Relaxed surfaces of SiC (R3m)

Miller indices refer to the conventional cell with roughly a = 3.1 Å, c = 60.5 Å. A slab's termination, or an adsorbate's site, needn't be the most stable one. Unless it was free, the lattice is the bulk crystal's, which may come from another functional.

A (11-23) slab (56 C and 56 Si atoms), relaxed in r2SCAN with the first 42 atoms held:
112
Lattice="5.3331 0 0 -0.8888 20.1961 0 0 0 24.3214" pbc="T T F"
Si 2.667 12.17 10.17
C 2.667 14.051 10.314
Si 0.889 14.682 10.362
C 0.889 16.569 10.506
Si 2.667 17.193 10.554
C 2.667 19.075 10.698
Si 4.444 19.701 10.745
C 0 1.387 10.889
Si 1.778 2.017 10.937
C 1.778 3.905 11.082
Si 0 4.529 11.13
C 0 6.411 11.273
Si 3.555 7.037 11.321
C 3.555 8.919 11.465
Si 1.778 9.545 11.513
C 1.778 11.427 11.657
Si 0 12.052 11.705
C 0 13.934 11.849
Si 3.555 14.564 11.897
C 3.555 16.452 12.041
Si 0 17.076 12.089
C 0 18.958 12.233
Si 1.778 19.584 12.28
C 2.667 1.27 12.424
Si 4.444 1.9 12.473
C 4.444 3.788 12.617
Si 2.667 4.412 12.665
C 2.667 6.294 12.808
Si 0.889 6.919 12.856
C 0.889 8.802 13
Si 4.444 9.427 13.048
C 4.444 11.31 13.192
Si 2.667 11.935 13.24
C 2.667 13.817 13.384
Si 0.889 14.447 13.432
C 0.889 16.335 13.576
Si 2.667 16.959 13.624
C 2.667 18.841 13.768
Si 4.444 19.466 13.816
C 0 1.152 13.959
Si 1.778 1.783 14.008
C 1.778 3.67 14.152
C 0.835 9.204 6.899
C 4.42 11.738 7.027
Si 4.61 9.98 7.162
C 2.656 14.238 7.222
Si 2.844 12.487 7.313
Si 1.083 14.984 7.539
C 0.936 16.731 7.492
C 2.684 19.281 7.625
Si 2.506 17.523 7.712
C 0.012 1.579 7.798
Si 4.266 20.02 7.914
Si 1.587 2.319 8.114
C 1.739 4.073 8.057
C -0.025 6.637 8.206
Si 0.171 4.856 8.276
C 3.514 9.116 8.378
Si 1.737 9.729 8.383
Si 3.711 7.33 8.498
C 1.765 11.621 8.54
Si 0.002 12.273 8.552
C -0.022 14.143 8.754
Si 3.545 14.783 8.758
C 3.578 16.661 8.943
Si 0.003 17.29 8.98
C 0.022 19.165 9.133
Si 1.784 19.81 9.154
C 2.692 1.491 9.333
Si 4.459 2.123 9.335
C 4.425 4.013 9.511
Si 2.661 4.623 9.559
C 2.632 6.508 9.71
Si 0.875 7.177 9.768
C 0.887 9.034 9.932
Si 4.457 9.682 10.015
C 4.454 11.552 10.1
Si 0.014 4.309 14.19
C 0.026 6.17 14.331
Si 3.585 6.806 14.359
C 3.549 8.66 14.493
Si 1.789 9.292 14.615
C 1.754 11.164 14.74
Si -0.021 11.758 14.862
C -0.027 13.657 14.938
Si 3.547 14.298 15.039
C 3.578 16.187 15.13
Si 0.002 16.816 15.198
C 0.022 18.694 15.325
Si 1.781 19.342 15.413
C 2.688 1.029 15.513
Si 4.453 1.666 15.612
C 4.423 3.553 15.703
Si 2.676 4.206 15.783
C 2.682 6.085 15.891
Si 0.943 6.75 15.98
C 0.875 8.554 15.983
Si 4.505 9.15 16.087
Si 2.836 11.793 16.107
C 4.385 10.968 16.262
Si 1.083 14.307 16.263
C 2.656 13.523 16.463
Si 2.505 16.854 16.48
C 0.938 16.031 16.574
Si 4.265 19.365 16.662
Si 1.576 1.689 16.84
C 2.687 18.578 16.831
C 0.011 0.882 17.037
C 1.705 3.415 17.142
Si 0.14 4.258 17.051
Si 3.823 6.961 17.089
C -0.044 5.994 17.353
